Relaxed point defects in Zn3I2O9 (R3)

Each is one defect in a periodic cell, named by the atoms that it adds and removes. Nearby atoms may have rearranged, and its site needn't be the most stable one. Unless it was free, the lattice is the bulk crystal's, which may come from another functional.

Zn in place of one O atom (I16O71Zn25, charge -2), loosely relaxed in r2SCAN+rVV10:
112
Lattice="-10.4578 0 0 -5.2289 -9.0567 0 -5.2289 -3.0189 14.6059" pbc="T T T"
Zn -5.264 -5.951 0.471
Zn -2.557 -1.485 0.539
Zn -10.408 -6.03 0.555
Zn -7.836 -1.552 0.619
O -13.842 -6.264 0.936
O -8.598 -8.761 0.95
O -6.308 -7.579 0.976
O -8.463 -6.181 1.03
O -11.148 -1.686 1.026
O -13.764 -8.814 1.115
O -11.502 -7.596 1.081
O -5.991 -4.258 1.139
O -3.654 -2.978 1.142
O -9.057 -3.063 1.158
O -5.908 -1.718 1.158
O -11.306 -4.443 1.258
Zn -15.659 -9.098 1.782
Zn -13.185 -4.596 1.758
Zn -10.398 -9.002 1.857
Zn -7.803 -4.469 1.89
I -7.783 -7.549 2.203
I -13.027 -7.557 2.408
I -10.452 -3.076 2.542
I -5.189 -2.891 2.532
O -6.971 -8.909 3.11
O -14.818 -7.863 3.231
O -9.321 -7.5 3.164
O -6.944 -6.155 3.158
O -12.24 -9.046 3.257
O -9.374 -4.405 3.313
O -6.971 -2.94 3.303
O -4.539 -1.248 3.29
O -9.522 -1.578 3.371
O -3.772 -5.007 3.502
Zn -5.17 -6.204 3.997
O -12.451 -3.283 4.31
O -11.87 -5.936 4.413
Zn -7.784 -1.491 4.489
I -15.694 -9.093 5.133
I -10.395 -8.872 5.131
I -7.745 -4.569 5.146
I -13.124 -4.739 5.314
Zn -2.56 -1.843 5.568
O -15.94 -7.319 5.743
O -6.139 -1.217 5.723
O -14.033 -9.281 5.811
O -8.762 -9.268 5.834
Zn -10.543 -5.9 5.848
O -6.072 -4.79 5.912
O -8.276 -3.03 5.917
O -8.659 -5.763 6.205
O -3.64 -3.273 6.221
O -16.632 -10.033 6.406
O -10.783 -7.747 6.56
O -11.717 -4.562 6.584
Zn -5.396 -6.06 7.336
I -12.969 -7.538 8.026
I -5.338 -2.907 7.952
I -7.997 -7.716 8.123
I -10.442 -2.988 8.128
O -14.716 -7.221 8.617
O -4.755 -4.582 8.562
O -6.852 -6.36 8.667
O -9.508 -10.818 8.846
O -12.462 -9.023 8.869
O -9.77 -4.491 8.887
O -12.053 -2.878 8.922
O -14.784 -10.721 8.993
O -17.669 -9.061 9.002
O -12.162 -6.242 8.951
O -6.842 -2.874 8.96
O -9.47 -7.389 9.066
Zn -18.308 -10.654 10.045
Zn -13.107 -10.585 10.022
Zn -10.494 -5.942 10.064
Zn -15.665 -6.013 10.171
O -16.497 -10.414 11.247
O -11.328 -10.407 11.196
O -8.879 -9.065 11.202
O -14.104 -8.985 11.238
O -16.491 -7.613 11.202
O -11.293 -7.625 11.229
O -8.64 -5.904 11.194
O -6.238 -4.542 11.204
O -13.898 -3.165 11.198
O -8.65 -3.125 11.248
O -13.89 -5.9 11.277
O -11.483 -4.534 11.276
I -10.482 -9.034 12.11
I -7.851 -4.534 12.144
I -15.712 -9.009 12.154
Zn -7.877 -7.54 12.21
I -13.083 -4.496 12.205
Zn -10.465 -2.99 12.235
Zn -5.248 -2.99 12.167
Zn -13.087 -7.516 12.29
O -9.807 -10.4 13.288
O -17.224 -8.936 13.327
O -9.666 -7.77 13.334
O -7.161 -5.871 13.34
O -7.007 -3.262 13.317
O -15.005 -10.344 13.364
O -11.977 -8.956 13.352
O -14.923 -7.74 13.402
O -12.402 -5.819 13.448
O -9.351 -4.453 13.36
O -14.578 -4.406 13.398
O -12.265 -3.198 13.357
Zn -13.071 -10.568 13.762
Zn -18.343 -10.503 13.955
Zn -15.717 -5.97 14.042
Zn -10.435 -6.031 14.054

Zn in place of one O atom (I16O71Zn25, charge -4), loosely relaxed in r2SCAN+rVV10:
112
Lattice="-10.4578 0 0 -5.2289 -9.0567 0 -5.2289 -3.0189 14.6059" pbc="T T T"
Zn -5.236 -5.957 0.529
Zn -7.804 -1.577 0.648
Zn -2.591 -1.487 0.585
Zn -10.438 -6.05 0.666
O -6.313 -7.544 0.81
O -13.749 -8.821 1.038
O -13.799 -6.172 0.951
O -11.149 -1.657 1.002
O -8.688 -8.851 1.096
O -6.036 -4.252 1.119
O -3.671 -3.017 1.095
O -11.548 -7.584 1.156
O -8.54 -6.258 1.17
O -11.244 -4.371 1.195
O -8.977 -3.081 1.245
O -5.896 -1.708 1.2
Zn -15.703 -9.007 1.457
Zn -13.113 -4.53 1.895
Zn -10.482 -9.002 2.01
Zn -7.796 -4.563 1.968
I -13.147 -7.578 2.431
I -7.868 -7.615 2.443
I -5.217 -2.931 2.543
I -10.387 -3.026 2.602
O -15.029 -7.925 3.022
O -12.312 -9.06 3.286
O -9.507 -7.483 3.323
O -7.067 -5.932 3.333
O -9.465 -4.455 3.425
O -6.926 -2.855 3.365
O -4.544 -1.341 3.391
O -9.403 -1.675 3.475
O -3.988 -5.156 3.617
O -12.611 -3.523 3.744
O -7.062 -9.416 3.814
Zn -5.337 -6.375 4.03
O -12.016 -6.072 4.153
Zn -7.832 -1.397 4.693
Zn -2.776 -1.705 4.787
Zn -10.403 -5.776 5.143
I -13.143 -4.744 5.149
I -15.784 -9.168 5.186
I -7.677 -4.439 5.245
I -10.472 -8.866 5.309
O -5.702 -7.347 5.768
O -3.531 -3.154 5.827
O -11.529 -10.174 6.004
O -14.088 -9.176 6.006
O -11.494 -4.355 6.032
O -8.944 -9.384 6.125
O -8.669 -5.753 6.064
O -8.326 -2.971 6.094
O -6.101 -4.675 6.18
O -16.723 -10.092 6.42
O -10.831 -7.476 6.455
Zn -5.381 -6.11 7.354
I -12.958 -7.523 7.967
I -5.219 -2.885 7.99
I -7.965 -7.711 8.091
I -10.442 -2.985 8.072
O -14.692 -7.213 8.608
O -15.126 -4.573 8.573
O -6.844 -6.357 8.693
O -9.769 -4.487 8.835
O -12.431 -8.97 8.868
O -12.147 -6.196 8.862
O -12.049 -2.907 8.891
O -6.795 -2.841 8.859
O -9.473 -10.817 8.986
O -14.772 -10.743 8.959
O -17.639 -9.047 8.984
O -9.456 -7.408 9.017
Zn -13.086 -10.581 9.986
Zn -10.478 -5.94 10.014
Zn -18.22 -10.644 10.063
Zn -15.611 -6.015 10.195
O -11.283 -10.396 11.175
O -14.068 -8.998 11.212
O -8.829 -9.043 11.19
O -16.432 -7.632 11.215
O -11.232 -7.608 11.192
O -8.597 -5.896 11.168
O -6.197 -4.529 11.185
O -13.854 -3.176 11.216
O -8.613 -3.138 11.21
O -16.448 -10.415 11.268
O -13.83 -5.9 11.267
O -11.449 -4.53 11.273
I -10.442 -9.024 12.102
I -7.815 -4.531 12.139
I -15.64 -9.017 12.188
Zn -7.825 -7.542 12.202
I -13.038 -4.5 12.226
Zn -5.214 -2.988 12.183
Zn -13.033 -7.518 12.259
Zn -10.412 -2.991 12.25
O -9.738 -10.401 13.245
O -11.947 -8.923 13.297
O -9.619 -7.769 13.314
O -7.127 -5.886 13.306
O -9.326 -4.461 13.336
O -6.993 -3.264 13.308
O -14.926 -10.355 13.377
O -17.155 -8.94 13.351
O -14.84 -7.733 13.386
O -14.546 -4.448 13.409
O -12.221 -3.192 13.361
O -12.344 -5.816 13.454
Zn -18.297 -10.484 13.995
Zn -12.996 -10.543 13.983
Zn -10.377 -6.056 14.073
Zn -15.731 -6.038 14.122

I in place of one Zn atom (I17O72Zn23, charge +1), loosely relaxed in r2SCAN+rVV10:
112
Lattice="-10.4578 0 0 -5.2289 -9.0567 0 -5.2289 -3.0189 14.6059" pbc="T T T"
I -10.446 -6.042 0.139
Zn -5.2 -6.021 0.547
Zn -7.806 -1.553 0.58
Zn -2.621 -1.517 0.557
O -13.898 -8.895 1.23
O -8.562 -8.789 1.22
O -6.278 -7.602 1.195
O -13.771 -6.316 1.233
O -8.347 -6.148 1.224
O -5.998 -4.287 1.162
O -3.688 -3.093 1.193
O -11.164 -1.676 1.201
O -5.897 -1.684 1.201
O -11.621 -7.826 1.278
O -11.383 -4.183 1.255
O -8.993 -3.055 1.292
Zn -10.347 -9.1 2.04
Zn -15.694 -9.071 2.073
Zn -13.127 -4.609 2.068
Zn -7.801 -4.449 2.052
I -7.762 -7.518 2.412
I -5.195 -3.03 2.357
I -13.098 -7.642 2.453
I -10.509 -2.989 2.457
O -9.377 -7.474 3.327
O -4.414 -4.431 3.314
O -6.789 -3.033 3.312
O -4.384 -1.651 3.329
O -7.016 -8.928 3.366
O -14.704 -7.553 3.384
O -12.247 -6.259 3.363
O -6.929 -6.177 3.4
O -9.784 -4.419 3.396
O -12.098 -2.914 3.415
O -9.684 -1.632 3.415
O -12.41 -9.029 3.476
Zn -5.273 -6.077 4.738
Zn -2.593 -1.552 4.735
Zn -10.451 -5.994 4.754
Zn -7.893 -1.395 4.847
I -10.435 -9.037 5.19
I -13.092 -4.56 5.242
I -7.84 -4.473 5.21
I -15.728 -9.047 5.354
O -11.466 -10.292 5.992
O -8.828 -9.35 5.96
O -10.968 -7.51 6.011
O -14.165 -5.815 5.989
O -8.879 -5.717 6.022
O -6.221 -4.744 5.97
O -3.241 -3.029 5.994
O -8.392 -2.943 6.013
O -5.895 -7.513 6.091
O -11.511 -4.837 6.088
O -11.523 -1.287 6.098
O -14.127 -9.279 6.18
I -7.965 -7.58 8.05
I -5.233 -3.008 8.032
I -13.051 -7.431 8.075
I -10.388 -3.065 8.085
O -12.271 -8.925 8.725
O -7.061 -6.155 8.699
O -12.066 -2.992 8.752
O -14.795 -10.734 8.917
O -9.599 -10.722 8.878
O -17.608 -8.983 8.865
O -14.671 -7.435 8.896
O -14.961 -4.442 8.861
O -6.84 -2.935 8.859
O -9.492 -7.494 9.003
O -12.218 -6.144 9.021
O -9.693 -4.452 9.003
Zn -18.299 -10.657 9.72
Zn -12.967 -10.485 9.698
Zn -15.82 -5.989 9.669
Zn -10.458 -6.031 9.918
O -16.584 -7.537 10.935
O -16.551 -10.573 10.995
O -13.908 -9.056 10.977
O -11.236 -10.422 11.229
O -6.274 -4.535 11.215
O -13.837 -3.184 11.235
O -11.181 -7.624 11.309
O -8.713 -5.891 11.306
O -11.437 -4.613 11.338
O -8.758 -9.114 11.382
O -13.928 -5.979 11.422
O -8.641 -3.046 11.413
I -15.675 -9.037 11.511
Zn -5.212 -3.035 12.058
I -10.428 -9.066 12.184
Zn -13.018 -7.575 12.202
Zn -7.833 -7.518 12.182
I -13.063 -4.547 12.211
I -7.841 -4.525 12.189
Zn -10.478 -3.03 12.227
O -9.859 -10.423 13.45
O -12.004 -8.98 13.362
O -7.118 -5.938 13.351
O -12.211 -3.215 13.381
O -9.643 -7.834 13.48
O -12.386 -5.829 13.525
O -9.288 -4.47 13.504
O -14.527 -4.359 13.473
O -6.942 -3.359 13.459
O -14.895 -10.425 13.697
O -17.251 -9.047 13.721
O -14.875 -7.69 13.748
Zn -10.443 -6.048 13.707
Zn -12.907 -10.659 13.834
Zn -18.439 -10.661 13.897
Zn -15.693 -5.85 13.903

I in place of one Zn atom (I17O72Zn23, charge +3), loosely relaxed in r2SCAN+rVV10:
112
Lattice="-10.4578 0 0 -5.2289 -9.0567 0 -5.2289 -3.0189 14.6059" pbc="T T T"
I -15.697 -9.059 0.048
Zn -10.456 -6.038 0.582
Zn -5.247 -5.858 0.653
Zn -7.679 -1.582 0.653
Zn -2.772 -1.629 0.653
O -11.662 -7.571 1.08
O -8.526 -6.324 1.073
O -11.183 -4.225 1.074
O -13.891 -8.893 1.227
O -8.638 -8.871 1.182
O -6.264 -7.596 1.227
O -13.815 -6.203 1.181
O -8.924 -3.05 1.169
O -11.22 -1.627 1.223
O -6.105 -4.22 1.266
O -3.757 -3.189 1.27
O -5.828 -1.667 1.261
Zn -10.512 -8.983 2.014
Zn -7.889 -4.622 2.001
Zn -12.971 -4.528 2.01
I -7.888 -7.618 2.413
I -13.106 -7.483 2.412
I -10.376 -3.023 2.407
I -5.232 -3.022 2.508
O -9.568 -7.497 3.226
O -12.166 -6.083 3.231
O -9.634 -4.535 3.22
O -12.252 -8.867 3.28
O -7.11 -6.188 3.275
O -12 -3.066 3.273
O -4.544 -4.461 3.446
O -6.83 -2.898 3.433
O -4.331 -1.698 3.438
O -7.294 -8.949 3.49
O -14.557 -7.327 3.486
O -9.517 -1.837 3.474
Zn -10.461 -6.039 4.626
Zn -7.882 -1.659 4.848
Zn -5.074 -5.996 4.863
Zn -2.725 -1.386 4.862
I -15.684 -9.055 4.968
I -10.564 -9.039 5.3
I -7.798 -4.626 5.285
I -13.006 -4.432 5.285
O -14.111 -9.335 5.842
O -11.48 -1.219 5.844
O -5.764 -7.555 5.85
O -8.86 -5.938 5.94
O -11.341 -4.698 5.946
O -11.174 -7.468 5.963
O -11.567 -10.308 6.133
O -6.213 -4.87 6.145
O -8.385 -3.141 6.149
O -13.596 -2.936 6.134
O -8.99 -9.282 6.172
O -13.997 -5.682 6.152
I -5.232 -3.024 7.964
I -7.867 -7.57 8.083
I -13.099 -7.521 8.081
I -10.423 -3.021 8.078
O -12.299 -8.938 8.874
O -9.467 -7.508 8.927
O -12.247 -6.161 8.918
O -7.036 -6.172 8.881
O -9.68 -4.438 8.922
O -12.051 -2.996 8.869
O -9.558 -10.864 8.978
O -14.848 -10.728 8.97
O -17.559 -8.946 8.969
O -14.667 -7.496 8.978
O -15.089 -4.412 8.983
O -6.738 -2.845 8.975
Zn -10.474 -6.034 9.741
Zn -18.156 -10.589 9.8
Zn -13.128 -10.434 9.805
Zn -15.783 -6.151 9.807
Zn -5.226 -3.018 10.703
O -16.561 -10.439 11.281
O -11.357 -10.43 11.336
O -14.054 -9.127 11.281
O -16.444 -7.609 11.282
O -11.277 -7.62 11.339
O -8.675 -5.964 11.341
O -6.205 -4.619 11.337
O -11.418 -4.538 11.339
O -13.808 -3.06 11.333
O -8.895 -9.183 11.364
O -13.956 -5.821 11.37
O -8.52 -3.118 11.373
I -15.687 -9.059 12.144
Zn -7.852 -7.62 12.144
Zn -13.122 -7.507 12.143
Zn -10.397 -2.996 12.145
I -10.521 -9.048 12.2
I -7.821 -4.597 12.199
I -13.032 -4.475 12.201
O -15.096 -10.435 13.395
O -17.172 -8.881 13.397
O -14.788 -7.863 13.395
O -11.911 -9.008 13.508
O -9.652 -7.845 13.47
O -12.428 -5.826 13.475
O -7.151 -5.808 13.511
O -9.293 -4.442 13.475
O -12.309 -3.288 13.508
O -9.706 -10.525 13.59
O -14.73 -4.445 13.588
O -6.943 -3.132 13.6
Zn -10.463 -6.04 13.722
Zn -15.712 -6.226 13.85
Zn -18.132 -10.497 13.861
Zn -13.217 -10.438 13.85

I in place of one Zn atom (I17O72Zn23, charge -1), loosely relaxed in r2SCAN+rVV10:
112
Lattice="-10.4578 0 0 -5.2289 -9.0567 0 -5.2289 -3.0189 14.6059" pbc="T T T"
Zn -10.452 -6.033 0.484
Zn -5.134 -5.996 0.483
Zn -7.835 -1.577 0.48
Zn -2.678 -1.436 0.483
O -5.998 -4.244 0.987
O -3.732 -3.057 1.005
O -5.899 -1.673 1.014
O -13.827 -8.886 1.15
O -8.606 -8.749 1.087
O -13.725 -6.248 1.083
O -9.001 -3.063 1.073
O -6.265 -7.528 1.183
O -8.57 -6.153 1.246
O -11.275 -4.336 1.245
O -11.24 -1.667 1.183
O -11.501 -7.589 1.275
Zn -7.799 -4.396 1.821
Zn -10.348 -9.108 1.901
Zn -15.663 -9.049 1.918
Zn -13.18 -4.555 1.873
I -5.213 -2.994 2.223
I -12.999 -7.704 2.418
I -7.717 -7.379 2.414
I -10.633 -2.994 2.411
O -6.817 -2.964 3.149
O -6.974 -5.834 3.243
O -4.452 -4.394 3.155
O -4.381 -1.633 3.171
O -12.044 -9.116 3.281
O -12.338 -3.122 3.257
O -12.009 -6.073 3.608
O -9.509 -1.089 3.616
O -6.703 -9.322 3.652
O -15.237 -7.64 3.698
O -9.675 -7.375 3.65
O -9.737 -4.714 3.656
I -10.474 -6.059 4.711
Zn -2.437 -1.665 4.771
Zn -7.827 -1.244 4.78
I -15.713 -9.065 4.922
Zn -5.473 -6.168 4.892
I -7.757 -4.266 5.209
I -10.293 -9.292 5.31
I -13.364 -4.58 5.268
O -14.122 -8.968 5.825
O -11.168 -1.469 5.787
O -6.15 -7.772 5.868
O -3.441 -2.989 5.95
O -6.141 -4.612 5.965
O -6.192 -1.494 5.98
O -8.696 -9.493 6.138
O -8.665 -5.602 6.079
O -11.77 -4.683 6.146
O -8.413 -2.81 6.059
O -10.955 -7.864 6.227
O -14.309 -5.846 6.156
I -13.093 -7.588 8.127
I -7.836 -7.56 8.122
I -10.472 -3.003 8.107
I -5.236 -3.034 8.18
O -14.813 -10.724 8.93
O -17.569 -8.995 8.937
O -12.37 -9.043 8.917
O -12.181 -6.247 8.926
O -6.91 -6.205 8.876
O -9.77 -4.458 8.922
O -12.098 -2.891 8.883
O -9.595 -10.718 8.968
O -14.691 -7.476 8.951
O -9.429 -7.438 8.967
O -14.944 -4.463 8.989
O -6.859 -2.954 8.966
Zn -18.307 -10.56 9.919
Zn -13.095 -10.591 9.931
Zn -15.681 -6.052 9.926
Zn -10.465 -6.035 9.911
O -11.3 -10.458 11.268
O -16.505 -10.447 11.292
O -14.063 -9.087 11.295
O -8.839 -9.108 11.279
O -11.249 -7.652 11.27
O -16.469 -7.647 11.287
O -13.906 -5.909 11.279
O -8.653 -5.921 11.264
O -6.208 -4.561 11.259
O -11.451 -4.545 11.261
O -13.849 -3.097 11.255
O -8.609 -3.109 11.279
I -10.467 -9.073 12.149
I -13.07 -4.509 12.144
I -7.819 -4.537 12.149
I -15.68 -9.058 12.172
Zn -7.837 -7.553 12.212
Zn -13.068 -7.542 12.217
Zn -10.446 -3.018 12.217
Zn -5.219 -3.019 12.19
O -15.008 -10.385 13.445
O -9.797 -10.407 13.408
O -17.171 -8.977 13.439
O -11.965 -8.994 13.41
O -14.868 -7.804 13.436
O -9.63 -7.809 13.371
O -12.393 -5.855 13.378
O -7.131 -5.869 13.404
O -14.567 -4.415 13.394
O -9.332 -4.445 13.369
O -7 -3.286 13.409
O -12.256 -3.247 13.399
Zn -10.452 -6.041 13.706
Zn -13.077 -10.603 13.814
Zn -18.328 -10.54 13.818
Zn -15.641 -6.019 13.82

I in place of one Zn atom (I17O72Zn23, charge -3), loosely relaxed in r2SCAN+rVV10:
112
Lattice="-10.4578 0 0 -5.2289 -9.0567 0 -5.2289 -3.0189 14.6059" pbc="T T T"
Zn -5.227 -6.125 0.521
Zn -7.931 -1.487 0.531
Zn -2.551 -1.432 0.522
Zn -10.455 -6.047 0.604
O -3.749 -2.998 0.947
O -8.492 -6.128 1.024
O -11.35 -4.294 1.019
O -5.968 -4.306 0.959
O -5.982 -1.737 0.959
O -8.529 -8.786 1.114
O -11.521 -7.692 1.057
O -13.825 -6.341 1.089
O -9.046 -2.984 1.118
O -13.897 -8.858 1.297
O -6.294 -7.617 1.294
O -11.189 -1.65 1.306
Zn -13.183 -4.596 1.419
Zn -7.852 -4.403 1.548
Zn -10.348 -9.121 1.566
Zn -15.687 -9.062 2.244
I -5.23 -3.018 2.191
I -13.041 -7.719 2.552
I -7.701 -7.428 2.554
I -10.627 -2.962 2.558
O -4.341 -4.36 3.074
O -6.838 -3.104 3.086
O -4.503 -1.575 3.074
O -12.482 -9.309 3.446
O -6.574 -6.166 3.447
O -6.963 -8.933 3.482
O -14.726 -7.643 3.473
O -11.848 -5.537 3.539
O -12.257 -2.606 3.489
O -9.677 -1.565 3.46
O -10.145 -7.538 3.58
O -9.273 -5.05 3.551
I -10.432 -6.031 4.604
Zn -5.026 -6.169 4.778
Zn -8.026 -1.628 4.764
Zn -2.607 -1.28 4.811
I -13.16 -4.245 5.139
I -10.653 -9.287 5.184
I -7.516 -4.593 5.171
I -15.682 -9.072 5.475
O -13.891 -5.745 5.92
O -8.458 -3.21 5.939
O -8.998 -9.187 5.984
O -11.408 -7.835 5.992
O -8.39 -5.973 5.985
O -11.541 -4.305 5.979
O -3.397 -2.806 6.019
O -5.929 -4.733 6.06
O -6.352 -1.54 6.05
O -16.856 -10.183 6.304
O -14.113 -9.52 6.267
O -16.061 -7.486 6.273
I -7.819 -7.586 8.143
I -13.12 -7.548 8.14
I -10.434 -2.985 8.142
I -5.225 -3.023 8.145
O -9.558 -10.731 8.95
O -12.365 -8.991 8.92
O -9.464 -7.415 8.875
O -12.156 -6.209 8.881
O -6.949 -6.209 8.922
O -9.759 -4.487 8.891
O -12.063 -2.908 8.917
O -6.844 -2.915 8.942
O -14.793 -10.734 9.029
O -17.587 -8.989 9.042
O -14.684 -7.446 9.033
O -14.97 -4.476 8.952
Zn -10.462 -6.041 9.929
Zn -18.31 -10.596 9.977
Zn -13.04 -10.562 9.973
Zn -15.711 -6.02 9.98
O -8.853 -9.087 11.241
O -13.912 -5.905 11.246
O -8.62 -3.114 11.242
O -11.274 -10.45 11.269
O -16.529 -10.439 11.284
O -14.076 -9.099 11.284
O -11.246 -7.659 11.273
O -16.466 -7.639 11.283
O -8.658 -5.904 11.275
O -11.481 -4.546 11.278
O -6.231 -4.531 11.274
O -13.879 -3.126 11.276
I -15.691 -9.057 12.187
I -10.444 -9.072 12.17
Zn -13.084 -7.561 12.174
Zn -7.831 -7.543 12.177
I -13.102 -4.535 12.177
I -7.841 -4.502 12.172
Zn -10.472 -3.008 12.179
Zn -5.233 -3.018 12.268
O -9.379 -4.408 13.347
O -15.038 -10.411 13.399
O -9.75 -10.409 13.403
O -17.2 -8.95 13.391
O -11.919 -9.007 13.428
O -14.846 -7.809 13.389
O -9.597 -7.788 13.352
O -12.414 -5.911 13.355
O -7.158 -5.811 13.432
O -14.608 -4.474 13.414
O -12.311 -3.286 13.435
O -7.038 -3.229 13.411
Zn -10.462 -6.034 13.702
Zn -18.263 -10.524 14.007
Zn -13.141 -10.536 14.008
Zn -15.68 -6.108 14.013

I in place of one O atom (I17O71Zn24, charge +1), loosely relaxed in r2SCAN+rVV10:
112
Lattice="-10.4578 0 0 -5.2289 -9.0567 0 -5.2289 -3.0189 14.6059" pbc="T T T"
Zn -5.311 -5.977 0.503
Zn -7.768 -1.562 0.548
Zn -10.471 -6.051 0.648
Zn -2.72 -1.572 0.607
O -13.81 -6.309 1.11
O -13.852 -8.888 1.17
O -11.566 -7.642 1.206
O -6.391 -7.593 1.215
O -11.269 -4.272 1.237
O -8.998 -3.07 1.174
O -11.198 -1.675 1.209
O -8.667 -8.83 1.255
O -8.577 -6.224 1.269
O -6.095 -4.31 1.287
O -3.728 -3.134 1.331
O -5.929 -1.679 1.282
Zn -13.092 -4.632 1.819
Zn -15.69 -9.042 1.956
Zn -10.472 -9.08 2.111
Zn -7.898 -4.51 2.07
I -13.091 -7.606 2.357
I -7.869 -7.561 2.437
I -10.457 -2.973 2.413
I -5.28 -3.035 2.429
O -14.699 -7.552 3.277
O -12.295 -6.188 3.275
O -9.69 -4.394 3.346
O -9.58 -1.617 3.331
O -12.303 -8.942 3.375
O -7.082 -8.945 3.395
O -9.476 -7.538 3.409
O -7.061 -6.203 3.416
O -4.594 -4.452 3.435
O -6.89 -2.975 3.401
O -11.994 -2.864 3.426
O -4.433 -1.69 3.418
Zn -10.473 -6.166 4.713
Zn -5.351 -5.977 4.683
Zn -7.838 -1.561 4.747
Zn -2.518 -1.408 4.74
I -13.062 -4.487 4.99
I -15.615 -9.014 5.245
I -10.478 -9.147 5.322
I -7.95 -4.542 5.3
O -14.202 -5.618 5.84
O -11.534 -4.919 5.867
O -13.48 -2.977 5.922
O -13.967 -9.234 5.977
O -16.171 -7.477 6.036
O -8.556 -3.001 6.038
O -16.638 -10.255 6.082
O -8.831 -9.323 6.055
O -11.088 -7.604 6.082
O -8.979 -5.819 6.069
O -6.363 -4.828 6.136
O -6.217 -1.427 6.079
I -4.867 -3.299 7.789
I -13.068 -7.133 7.869
I -10.548 -3.173 8.097
I -7.774 -7.549 8.169
O -12.473 -8.718 8.49
O -4 -1.92 8.536
O -9.445 -1.836 8.582
O -6.548 -3.079 8.704
O -14.757 -4.689 8.775
O -17.458 -9.007 8.923
O -14.626 -7.403 8.886
O -12.106 -5.986 8.854
O -9.675 -4.525 8.911
O -9.388 -7.549 8.99
O -6.928 -6.216 9.045
O -11.959 -2.941 9.182
Zn -14.217 -9.315 9.423
Zn -10.389 -6.086 9.905
Zn -18.247 -10.507 9.978
Zn -15.669 -6.043 10.042
I -11.572 -10.783 10.182
O -16.404 -10.383 11.307
O -13.887 -5.932 11.332
O -8.713 -3.259 11.333
O -13.891 -3.144 11.273
O -8.68 -9.114 11.356
O -14.068 -8.969 11.357
O -16.423 -7.623 11.387
O -8.729 -5.981 11.449
O -11.412 -4.595 11.393
O -6.239 -4.642 11.362
O -11.126 -7.35 11.468
I -10.399 -9.026 12.148
I -13.078 -4.509 12.196
I -15.67 -9.029 12.312
Zn -7.779 -7.557 12.295
I -7.853 -4.551 12.263
Zn -10.449 -2.991 12.29
Zn -13.039 -7.509 12.421
Zn -5.212 -3.085 12.407
Zn -10.45 -6.052 13.058
O -9.83 -10.471 13.424
O -7.017 -3.252 13.448
O -12.262 -3.221 13.41
O -14.962 -10.382 13.486
O -17.159 -8.986 13.533
O -11.982 -8.941 13.49
O -9.607 -7.879 13.471
O -7.153 -5.874 13.527
O -12.401 -5.803 13.498
O -14.561 -4.447 13.463
O -14.853 -7.8 13.552
O -9.312 -4.494 13.555
Zn -18.366 -10.55 13.807
Zn -13.032 -10.547 13.886
Zn -15.679 -6.023 13.886

I in place of one O atom (I17O71Zn24, charge +3), loosely relaxed in r2SCAN+rVV10:
112
Lattice="-10.4578 0 0 -5.2289 -9.0567 0 -5.2289 -3.0189 14.6059" pbc="T T T"
Zn -5.246 -6.04 0.457
Zn -10.488 -6.078 0.57
Zn -2.654 -1.552 0.61
Zn -7.83 -1.532 0.59
O -13.916 -8.868 1.226
O -8.676 -8.843 1.203
O -11.631 -7.624 1.185
O -6.404 -7.596 1.18
O -13.813 -6.255 1.173
O -8.582 -6.226 1.202
O -11.265 -4.292 1.168
O -6.057 -4.308 1.178
O -8.995 -3.094 1.233
O -3.761 -3.13 1.179
O -11.191 -1.699 1.244
O -5.94 -1.696 1.231
Zn -10.501 -9.059 1.982
Zn -15.74 -9.045 1.963
Zn -13.091 -4.574 1.976
Zn -7.857 -4.543 2.01
I -13.135 -7.573 2.386
I -7.893 -7.564 2.394
I -5.26 -3.06 2.381
I -10.499 -3.049 2.427
O -14.739 -7.538 3.343
O -9.503 -7.526 3.329
O -12.315 -6.184 3.331
O -4.516 -4.473 3.344
O -12.113 -3.037 3.35
O -6.861 -3.026 3.346
O -12.352 -8.958 3.358
O -7.116 -8.957 3.354
O -7.071 -6.2 3.37
O -9.764 -4.473 3.372
O -9.659 -1.712 3.421
O -4.393 -1.721 3.357
Zn -5.345 -6.058 4.641
Zn -10.569 -6.042 4.682
Zn -7.888 -1.586 4.705
Zn -2.727 -1.569 4.713
I -10.509 -9.091 5.14
I -15.775 -9.117 5.178
I -13.189 -4.554 5.229
I -7.938 -4.554 5.264
O -11.203 -7.581 5.89
O -11.575 -1.334 5.946
O -14.169 -9.374 6.006
O -8.909 -9.285 5.993
O -5.846 -7.597 6.045
O -14.251 -5.824 5.987
O -9.008 -5.822 6.006
O -6.295 -1.303 5.959
O -11.621 -4.904 6.066
O -6.349 -4.901 6.074
O -8.478 -3.026 6.083
O -3.298 -3.039 6.059
I -13.395 -7.673 7.757
I -7.559 -7.434 7.984
I -10.725 -3.116 8.019
I -5.276 -3.064 8.17
O -12.792 -9.301 8.479
O -15.07 -10.756 8.714
O -17.495 -8.971 8.726
O -11.85 -6.966 8.665
I -10.668 -8.707 8.763
O -9.532 -10.707 8.946
O -14.692 -7.337 8.904
O -6.779 -6.154 8.948
O -9.9 -4.488 8.875
O -12.275 -2.945 8.934
O -9.239 -7.317 9.021
O -14.948 -4.449 8.974
O -6.747 -2.764 9.17
Zn -13.545 -10.769 9.862
Zn -18.117 -10.485 10.06
Zn -15.595 -5.938 10.188
Zn -10.308 -5.796 10.252
O -13.954 -9.12 11.235
O -16.394 -10.416 11.292
O -8.591 -9.031 11.266
O -16.343 -7.616 11.276
O -13.762 -5.887 11.278
O -8.502 -5.85 11.288
O -11.399 -4.422 11.318
O -8.614 -3.102 11.33
O -11.045 -7.332 11.404
O -6.104 -4.43 11.377
O -13.866 -3.103 11.389
I -10.335 -9.033 12.076
I -15.556 -9.029 12.186
I -13 -4.491 12.236
I -7.739 -4.465 12.24
Zn -12.932 -7.513 12.286
Zn -7.704 -7.502 12.267
Zn -10.402 -2.982 12.415
Zn -5.095 -3.078 12.635
O -14.922 -10.369 13.447
O -9.709 -10.423 13.444
O -17.047 -8.93 13.449
O -11.885 -8.915 13.426
O -9.506 -7.87 13.398
O -14.72 -7.785 13.392
O -12.297 -5.812 13.464
O -7.071 -5.814 13.465
O -14.478 -4.521 13.53
O -9.256 -4.461 13.463
O -12.211 -3.226 13.484
O -6.976 -3.174 13.459
Zn -10.367 -6.112 13.696
Zn -18.237 -10.489 13.792
Zn -13 -10.448 13.891
Zn -15.62 -6.106 13.931
